Relaxed structures: Pm-3m SrTiO3(100) on Pbam Bi2Al4O9(001)

4 cells of SrTiO3(100) on 1 of Bi2Al4O9(001), with [001] along [100]; the film is strained by +3.8% and −1.4% in the plane and −0.5% along its normal. The learned potential PET-MAD placed the film on the substrate, for up to three pairs of terminations. DFT then relaxed up to 6 Å on each side of the interface, with the rest of the substrate held and the rest of the film rigid, and the same atoms of each slab alone.

The interface (32 Al, 16 Bi, 132 O, 20 Sr and 20 Ti atoms), relaxed in r2SCAN+rVV10:
220
Lattice="7.6954 0 0 0 8.1016 0 0 0 56" pbc="T T F"
O 4.895 3.66 7.048
O 6.647 7.711 7.048
Bi 4.872 1.595 7.169
Bi 6.675 5.645 7.173
O 3.259 2.251 8.437
O 0.592 6.307 8.437
O 6.567 1.714 8.47
O 4.977 5.763 8.47
Al 7.449 0.026 8.611
Al 4.092 4.074 8.61
O 1 0.72 9.742
O 2.845 4.769 9.741
Al 2.677 1.298 9.831
Al 1.171 5.353 9.83
Al 6.632 2.748 9.937
Al 4.911 6.797 9.938
O 5.025 3.432 10.006
O 6.516 7.486 10.006
O 0.109 4.003 10.075
O 3.732 8.045 10.08
O 2.818 2.42 11.233
O 1.028 6.472 11.234
Al 0.004 0.007 11.267
O 6.767 1.679 11.347
Al 3.842 4.057 11.267
O 4.777 5.726 11.346
O 1.102 0.554 12.722
Bi 5.132 1.337 12.722
Bi 1.285 2.713 12.722
O 4.949 3.496 12.722
O 2.746 4.605 12.722
Bi 6.411 5.388 12.722
Bi 2.563 6.764 12.722
O 6.594 7.547 12.722
O 6.722 1.67 14.143
O 2.874 2.381 14.143
O 4.821 5.721 14.143
O 0.974 6.432 14.143
Al 0 0 14.199
Al 3.848 4.051 14.199
O 3.848 0 15.56
O 1.058 0.706 15.56
Al 2.703 1.313 15.56
Al 6.551 2.737 15.56
O 4.905 3.345 15.56
O 0 4.051 15.56
O 2.79 4.757 15.56
Al 1.145 5.364 15.56
Al 4.992 6.788 15.56
O 6.638 7.396 15.56
Al 0 0 16.921
Al 3.848 4.051 16.921
O 6.722 1.67 16.977
O 2.874 2.381 16.977
O 4.821 5.721 16.977
O 0.974 6.432 16.977
O 1.102 0.554 18.398
Bi 5.132 1.337 18.398
Bi 1.285 2.713 18.398
O 4.949 3.496 18.398
O 2.746 4.605 18.398
Bi 6.411 5.388 18.398
Bi 2.563 6.764 18.398
O 6.594 7.547 18.398
O 6.722 1.67 19.819
O 2.874 2.381 19.819
O 4.821 5.721 19.819
O 0.974 6.432 19.819
Al 0 0 19.876
Al 3.848 4.051 19.876
O 3.848 0 21.237
O 1.058 0.706 21.237
Al 2.703 1.313 21.237
Al 6.551 2.737 21.237
O 4.905 3.345 21.237
O 0 4.051 21.237
O 2.79 4.757 21.237
Al 1.145 5.364 21.237
Al 4.992 6.788 21.237
O 6.638 7.396 21.237
Al 0 0 22.598
Al 3.848 4.051 22.598
O 6.722 1.67 22.654
O 2.874 2.381 22.654
O 4.821 5.721 22.654
O 0.974 6.432 22.654
O 1.091 0.531 24.067
Bi 5.125 1.332 24.051
Bi 1.334 2.671 24.13
O 4.97 3.492 24.074
O 2.756 4.582 24.066
Bi 6.418 5.383 24.051
Bi 2.514 6.721 24.129
O 6.572 7.544 24.073
O 6.649 1.635 25.547
O 2.979 2.323 25.479
Al 3.879 4.043 25.541
O 4.893 5.686 25.548
O 0.87 6.375 25.478
Al 7.663 8.094 25.541
O 1.15 0.714 26.786
O 2.697 4.766 26.787
Al 2.804 1.324 26.96
Al 6.474 2.647 27.025
O 4.86 3.339 26.994
Al 1.043 5.375 26.959
Al 5.069 6.698 27.025
O 6.682 7.39 26.995
O 0.005 3.947 27.078
O 3.841 7.998 27.08
Al 0.2 0.059 28.194
Al 3.648 4.11 28.195
O 2.793 2.483 28.313
O 1.056 6.534 28.312
O 6.864 1.588 28.409
O 4.678 5.639 28.409
Bi 0.874 2.863 29.342
Bi 2.975 6.914 29.342
O 1.31 0.65 29.621
O 2.536 4.702 29.621
O 3.793 0.611 31.314
O 0.053 4.662 31.312
Ti 1.912 0.843 31.523
O 1.934 2.697 31.533
Ti 1.932 4.894 31.523
O 1.911 6.748 31.534
Ti 5.747 0.932 31.645
O 5.705 2.729 31.581
Ti 5.794 4.984 31.645
O 5.837 6.781 31.579
O 7.605 0.803 31.805
O 3.938 4.854 31.806
O 2.029 0.706 33.439
Sr 0.019 2.87 33.395
Sr 3.835 2.907 33.403
O 1.817 4.755 33.438
Sr 3.825 6.921 33.397
Sr 0.008 6.96 33.404
O 5.526 0.76 33.462
O 6.018 4.813 33.462
O 7.676 0.797 35.304
O 3.867 4.847 35.303
Ti 1.946 0.876 35.382
Ti 5.748 0.89 35.413
O 2.009 2.725 35.384
O 5.684 2.739 35.395
Ti 1.895 4.926 35.382
Ti 5.789 4.941 35.412
O 1.837 6.775 35.383
O 5.857 6.79 35.396
O 3.835 0.61 35.49
O 0.012 4.66 35.49
O 1.923 0.782 37.327
O 5.771 0.782 37.327
Sr 3.847 2.807 37.327
Sr 7.694 2.807 37.327
O 1.923 4.832 37.327
O 5.771 4.832 37.327
Sr 3.847 6.858 37.327
Sr 7.694 6.858 37.327
Ti 1.923 0.782 39.269
O 3.847 0.782 39.269
Ti 5.771 0.782 39.269
O 7.694 0.782 39.269
O 1.923 2.807 39.269
O 5.771 2.807 39.269
Ti 1.923 4.832 39.269
O 3.847 4.832 39.269
Ti 5.771 4.832 39.269
O 7.694 4.832 39.269
O 1.923 6.858 39.269
O 5.771 6.858 39.269
O 1.923 0.782 41.212
O 5.771 0.782 41.212
Sr 3.847 2.807 41.212
Sr 7.694 2.807 41.212
O 1.923 4.832 41.212
O 5.771 4.832 41.212
Sr 3.847 6.858 41.212
Sr 7.694 6.858 41.212
Ti 1.923 0.782 43.154
O 3.847 0.782 43.154
Ti 5.771 0.782 43.154
O 7.694 0.782 43.154
O 1.923 2.807 43.154
O 5.771 2.807 43.154
Ti 1.923 4.832 43.154
O 3.847 4.832 43.154
Ti 5.771 4.832 43.154
O 7.694 4.832 43.154
O 1.923 6.858 43.154
O 5.771 6.858 43.154
Sr 3.844 2.846 45.024
Sr 7.692 2.846 45.024
Sr 3.844 6.896 45.024
Sr 7.692 6.896 45.024
O 1.924 0.754 45.076
O 5.772 0.754 45.076
O 1.924 4.805 45.076
O 5.772 4.805 45.076
O 3.847 0.751 47.016
O 7.695 0.751 47.016
O 1.924 2.764 47.036
O 5.772 2.764 47.036
O 3.847 4.802 47.016
O 7.695 4.802 47.016
O 1.924 6.815 47.036
O 5.772 6.815 47.036
Ti 1.921 0.878 47.076
Ti 5.769 0.878 47.076
Ti 1.921 4.928 47.076
Ti 5.769 4.928 47.076
Sr 3.846 2.913 48.745
Sr 7.694 2.913 48.745
Sr 3.846 6.964 48.745
Sr 7.694 6.964 48.745
O 1.925 0.715 48.96
O 5.773 0.715 48.96
O 1.925 4.766 48.96
O 5.773 4.766 48.96

The strained slab of Pm-3m SrTiO3(100) alone (60 O, 20 Sr and 20 Ti atoms), relaxed in r2SCAN+rVV10:
100
Lattice="7.6954 0 0 0 8.1016 0 0 0 30.72" pbc="T T F"
O 0.001 0.691 6.63
O 3.849 0.693 6.605
O 0.001 4.744 6.605
O 3.849 4.742 6.63
Ti 1.926 0.902 6.776
Ti 5.766 0.902 6.776
O 1.922 2.689 6.773
O 5.774 2.689 6.774
Ti 1.918 4.953 6.776
Ti 5.773 4.953 6.776
O 1.927 6.74 6.774
O 5.769 6.74 6.773
Sr 3.846 2.903 8.5
Sr 7.694 2.885 8.506
Sr 3.846 6.936 8.506
Sr 7.695 6.954 8.5
O 1.939 0.718 8.61
O 5.757 0.718 8.61
O 1.909 4.769 8.61
O 5.787 4.769 8.61
O -0.001 0.812 10.544
O 3.847 4.863 10.544
O 3.847 0.595 10.566
Ti 1.931 0.888 10.568
Ti 5.76 0.888 10.567
O 2.026 2.727 10.557
O 5.668 2.727 10.556
O 0 4.646 10.567
Ti 1.912 4.939 10.568
Ti 5.78 4.939 10.567
O 1.821 6.778 10.556
O 5.873 6.777 10.557
O 1.923 0.782 12.49
O 5.771 0.782 12.49
Sr -0.001 2.807 12.49
Sr 3.847 2.807 12.49
O 1.923 4.833 12.49
O 5.771 4.833 12.49
Sr -0.001 6.858 12.49
Sr 3.847 6.858 12.49
O -0.001 0.782 14.432
Ti 1.923 0.782 14.432
O 3.847 0.782 14.432
Ti 5.771 0.782 14.432
O 1.923 2.807 14.432
O 5.771 2.807 14.432
O -0.001 4.833 14.432
Ti 1.923 4.833 14.432
O 3.847 4.833 14.432
Ti 5.771 4.833 14.432
O 1.923 6.858 14.432
O 5.771 6.858 14.432
O 1.923 0.782 16.374
O 5.771 0.782 16.374
Sr -0.001 2.807 16.374
Sr 3.847 2.807 16.374
O 1.923 4.833 16.374
O 5.771 4.833 16.374
Sr -0.001 6.858 16.374
Sr 3.847 6.858 16.374
O -0.001 0.782 18.317
Ti 1.923 0.782 18.317
O 3.847 0.782 18.317
Ti 5.771 0.782 18.317
O 1.923 2.807 18.317
O 5.771 2.807 18.317
O -0.001 4.833 18.317
Ti 1.923 4.833 18.317
O 3.847 4.833 18.317
Ti 5.771 4.833 18.317
O 1.923 6.858 18.317
O 5.771 6.858 18.317
O 1.925 0.754 20.238
O 5.772 0.754 20.238
Sr 3.844 2.846 20.187
Sr 7.692 2.846 20.187
O 1.925 4.805 20.238
O 5.772 4.805 20.238
Sr 3.844 6.897 20.187
Sr 7.692 6.897 20.187
O -0.001 0.751 22.179
O 3.847 0.751 22.179
Ti 1.921 0.878 22.239
Ti 5.769 0.878 22.239
O 1.925 2.765 22.199
O 5.772 2.765 22.199
O -0.001 4.802 22.179
O 3.847 4.802 22.179
Ti 1.921 4.929 22.239
Ti 5.769 4.929 22.239
O 1.925 6.816 22.199
O 5.772 6.816 22.199
Sr 3.846 2.913 23.908
Sr 7.694 2.913 23.908
Sr 3.846 6.964 23.908
Sr 7.694 6.964 23.908
O 1.925 0.715 24.123
O 5.773 0.715 24.123
O 1.925 4.766 24.123
O 5.773 4.766 24.123

The interface (32 Al, 16 Bi, 132 O, 20 Sr and 20 Ti atoms), relaxed in r2SCAN+rVV10:
220
Lattice="7.6954 0 0 0 8.1016 0 0 0 56" pbc="T T F"
O 4.895 3.66 6.874
O 6.647 7.711 6.874
Bi 4.872 1.595 6.995
Bi 6.675 5.645 6.999
O 6.567 1.714 8.296
O 3.259 2.251 8.263
O 4.977 5.763 8.296
O 0.592 6.307 8.262
Al 7.449 0.026 8.437
Al 4.092 4.074 8.436
O 1 0.72 9.568
O 2.845 4.769 9.567
Al 2.677 1.298 9.657
Al 1.171 5.353 9.656
Al 6.632 2.748 9.764
O 5.025 3.432 9.832
Al 4.911 6.797 9.764
O 6.516 7.486 9.832
O 0.109 4.003 9.901
O 3.732 8.045 9.906
Al 0.004 0.007 11.093
O 2.818 2.42 11.059
Al 3.842 4.057 11.093
O 1.028 6.472 11.06
O 6.767 1.679 11.173
O 4.777 5.726 11.172
O 1.102 0.554 12.548
Bi 5.132 1.337 12.548
Bi 1.285 2.713 12.548
O 4.949 3.496 12.548
O 2.746 4.605 12.548
Bi 6.411 5.388 12.548
Bi 2.563 6.764 12.548
O 6.594 7.547 12.548
Al 0 0 14.025
O 6.722 1.67 13.969
O 2.874 2.381 13.969
Al 3.848 4.051 14.025
O 4.821 5.721 13.969
O 0.974 6.432 13.969
O 3.848 0 15.386
O 1.058 0.706 15.386
Al 2.703 1.313 15.386
Al 6.551 2.737 15.386
O 4.905 3.345 15.386
O 0 4.051 15.386
O 2.79 4.757 15.386
Al 1.145 5.364 15.386
Al 4.992 6.788 15.386
O 6.638 7.396 15.386
Al 0 0 16.747
Al 3.848 4.051 16.747
O 6.722 1.67 16.804
O 2.874 2.381 16.804
O 4.821 5.721 16.804
O 0.974 6.432 16.804
O 1.102 0.554 18.224
Bi 5.132 1.337 18.224
Bi 1.285 2.713 18.224
O 4.949 3.496 18.224
O 2.746 4.605 18.224
Bi 6.411 5.388 18.224
Bi 2.563 6.764 18.224
O 6.594 7.547 18.224
O 6.722 1.67 19.645
O 2.874 2.381 19.645
O 4.821 5.721 19.645
O 0.974 6.432 19.645
Al 0 0 19.702
Al 3.848 4.051 19.702
O 3.848 0 21.063
O 1.058 0.706 21.063
Al 2.703 1.313 21.063
Al 6.551 2.737 21.063
O 4.905 3.345 21.063
O 0 4.051 21.063
O 2.79 4.757 21.063
Al 1.145 5.364 21.063
Al 4.992 6.788 21.063
O 6.638 7.396 21.063
Al 0 0 22.424
Al 3.848 4.051 22.424
O 6.722 1.67 22.48
O 2.874 2.381 22.48
O 4.821 5.721 22.48
O 0.974 6.432 22.48
O 1.099 0.551 23.889
Bi 5.13 1.322 23.894
Bi 1.302 2.702 23.918
O 4.965 3.489 23.908
O 2.75 4.603 23.889
Bi 6.415 5.372 23.894
Bi 2.546 6.752 23.916
O 6.579 7.539 23.908
O 2.922 2.37 25.303
O 0.926 6.421 25.301
O 6.671 1.629 25.368
Al 3.856 4.049 25.353
O 4.871 5.681 25.366
Al 7.688 8.099 25.353
O 1.174 0.66 26.647
O 7.632 4.027 26.645
O 2.673 4.709 26.648
Al 2.812 1.304 26.724
Al 1.035 5.354 26.721
O 3.909 8.077 26.651
Al 6.507 2.701 26.804
O 4.857 3.339 26.821
Al 5.036 6.753 26.804
O 6.685 7.392 26.822
Al 0.14 0.072 27.999
Al 3.71 4.122 27.999
O 6.947 1.705 28.198
O 2.859 2.354 28.203
O 4.597 5.756 28.197
O 0.99 6.404 28.2
Bi 1.085 2.638 29.338
Bi 2.762 6.688 29.336
O 1.018 0.507 29.556
O 2.829 4.557 29.555
O 1.887 2.446 31.553
O 5.787 2.491 31.648
O 1.958 6.496 31.554
O 5.753 6.543 31.648
Sr 7.666 0.493 31.79
Sr 3.878 0.745 31.756
Sr 3.869 4.542 31.791
Sr 7.657 4.795 31.757
O 2.058 0.435 33.526
Ti 1.888 2.631 33.54
O 3.83 2.599 33.526
Ti 5.805 2.628 33.502
O 1.785 4.486 33.527
O 0.014 6.65 33.525
Ti 1.952 6.683 33.538
Ti 5.73 6.68 33.502
O 5.633 0.452 33.575
O 0.007 2.326 33.596
O 5.905 4.502 33.574
O 3.836 6.377 33.596
Sr 7.67 0.528 35.541
Sr 3.86 0.564 35.544
O 1.936 2.503 35.481
O 5.75 2.504 35.511
Sr 3.868 4.579 35.541
Sr 7.677 4.616 35.544
O 1.908 6.554 35.481
O 5.79 6.555 35.51
O 1.922 0.506 37.427
O 5.769 0.506 37.427
Ti 1.922 2.531 37.427
O 3.846 2.531 37.427
Ti 5.769 2.531 37.427
O 7.693 2.531 37.427
O 1.922 4.556 37.427
O 5.769 4.556 37.427
Ti 1.922 6.582 37.427
O 3.846 6.582 37.427
Ti 5.769 6.582 37.427
O 7.693 6.582 37.427
Sr 3.846 0.506 39.369
Sr 7.693 0.506 39.369
O 1.922 2.531 39.369
O 5.769 2.531 39.369
Sr 3.846 4.556 39.369
Sr 7.693 4.556 39.369
O 1.922 6.582 39.369
O 5.769 6.582 39.369
O 1.922 0.506 41.311
O 5.769 0.506 41.311
Ti 1.922 2.531 41.311
O 3.846 2.531 41.311
Ti 5.769 2.531 41.311
O 7.693 2.531 41.311
O 1.922 4.556 41.311
O 5.769 4.556 41.311
Ti 1.922 6.582 41.311
O 3.846 6.582 41.311
Ti 5.769 6.582 41.311
O 7.693 6.582 41.311
Sr 3.846 0.506 43.253
Sr 7.693 0.506 43.253
O 1.922 2.531 43.253
O 5.769 2.531 43.253
Sr 3.846 4.556 43.253
Sr 7.693 4.556 43.253
O 1.922 6.582 43.253
O 5.769 6.582 43.253
O 1.925 0.583 45.178
O 5.772 0.583 45.178
Ti 1.917 2.438 45.169
Ti 5.765 2.438 45.169
O -0.001 2.612 45.191
O 3.847 2.612 45.191
O 1.925 4.634 45.178
O 5.772 4.634 45.178
Ti 1.917 6.489 45.169
Ti 5.765 6.489 45.169
O -0.001 6.663 45.191
O 3.847 6.663 45.191
O 1.924 2.521 47.129
O 5.772 2.521 47.129
O 1.924 6.572 47.129
O 5.772 6.572 47.129
Sr 3.841 0.547 47.234
Sr 7.689 0.547 47.234
Sr 3.841 4.598 47.234
Sr 7.689 4.598 47.234
O 1.925 0.409 48.98
O 5.773 0.409 48.98
Ti 1.914 2.663 48.963
Ti 5.761 2.663 48.963
O 1.925 4.46 48.98
O 5.773 4.46 48.98
Ti 1.914 6.713 48.963
Ti 5.761 6.713 48.963
O 0.004 2.456 49.124
O 3.852 2.456 49.124
O 0.004 6.507 49.124
O 3.852 6.507 49.124

The strained slab of Pm-3m SrTiO3(100) alone (60 O, 20 Sr and 20 Ti atoms), relaxed in r2SCAN+rVV10:
100
Lattice="7.6954 0 0 0 8.1016 0 0 0 30.72" pbc="T T F"
O 1.926 2.586 6.603
O 5.766 2.588 6.603
O 1.919 6.639 6.603
O 5.774 6.637 6.603
Sr 3.845 0.402 6.821
Sr 7.694 0.403 6.824
Sr 3.846 4.454 6.824
Sr 7.693 4.452 6.821
O 1.933 0.539 8.537
O 5.759 0.539 8.536
Ti 1.923 2.437 8.494
Ti 5.769 2.436 8.494
O 7.694 2.541 8.544
O 1.911 4.59 8.536
O 5.78 4.59 8.537
Ti 1.921 6.488 8.494
Ti 5.771 6.487 8.494
O 3.846 6.592 8.544
O 3.846 2.564 8.551
O 7.694 6.615 8.551
Sr 3.846 0.463 10.539
Sr 7.694 0.465 10.539
O 1.92 2.551 10.486
O 5.772 2.55 10.486
Sr 3.846 4.515 10.539
Sr 7.694 4.514 10.539
O 1.924 6.601 10.486
O 5.768 6.602 10.486
O 1.922 0.5 12.414
O 5.77 0.5 12.414
Ti 1.922 2.526 12.414
O 3.846 2.526 12.414
Ti 5.77 2.526 12.414
O 7.694 2.526 12.414
O 1.922 4.551 12.414
O 5.77 4.551 12.414
Ti 1.922 6.577 12.414
O 3.846 6.577 12.414
Ti 5.77 6.577 12.414
O 7.694 6.577 12.414
Sr 3.846 0.5 14.356
Sr 7.694 0.5 14.356
O 1.922 2.526 14.356
O 5.77 2.526 14.356
Sr 3.846 4.551 14.356
Sr 7.694 4.551 14.356
O 1.922 6.577 14.356
O 5.77 6.577 14.356
O 1.922 0.5 16.299
O 5.77 0.5 16.299
Ti 1.922 2.526 16.299
O 3.846 2.526 16.299
Ti 5.77 2.526 16.299
O 7.694 2.526 16.299
O 1.922 4.551 16.299
O 5.77 4.551 16.299
Ti 1.922 6.577 16.299
O 3.846 6.577 16.299
Ti 5.77 6.577 16.299
O 7.694 6.577 16.299
Sr 3.846 0.5 18.241
Sr 7.694 0.5 18.241
O 1.922 2.526 18.241
O 5.77 2.526 18.241
Sr 3.846 4.551 18.241
Sr 7.694 4.551 18.241
O 1.922 6.577 18.241
O 5.77 6.577 18.241
O 1.925 0.578 20.165
O 5.773 0.578 20.165
Ti 1.918 2.433 20.156
Ti 5.766 2.433 20.156
O 0 2.607 20.178
O 3.848 2.607 20.178
O 1.925 4.628 20.165
O 5.773 4.628 20.165
Ti 1.918 6.484 20.156
Ti 5.766 6.484 20.156
O 0 6.658 20.178
O 3.848 6.658 20.178
O 1.925 2.515 22.116
O 5.772 2.515 22.116
O 1.925 6.566 22.116
O 5.772 6.566 22.116
Sr 3.842 0.542 22.221
Sr 7.689 0.542 22.221
Sr 3.842 4.593 22.221
Sr 7.689 4.593 22.221
O 1.925 0.404 23.968
O 5.773 0.404 23.968
Ti 1.915 2.657 23.951
Ti 5.762 2.657 23.951
O 1.925 4.454 23.968
O 5.773 4.454 23.968
Ti 1.915 6.708 23.951
Ti 5.762 6.708 23.951
O 0.005 2.45 24.111
O 3.852 2.45 24.111
O 0.005 6.501 24.111
O 3.852 6.501 24.111
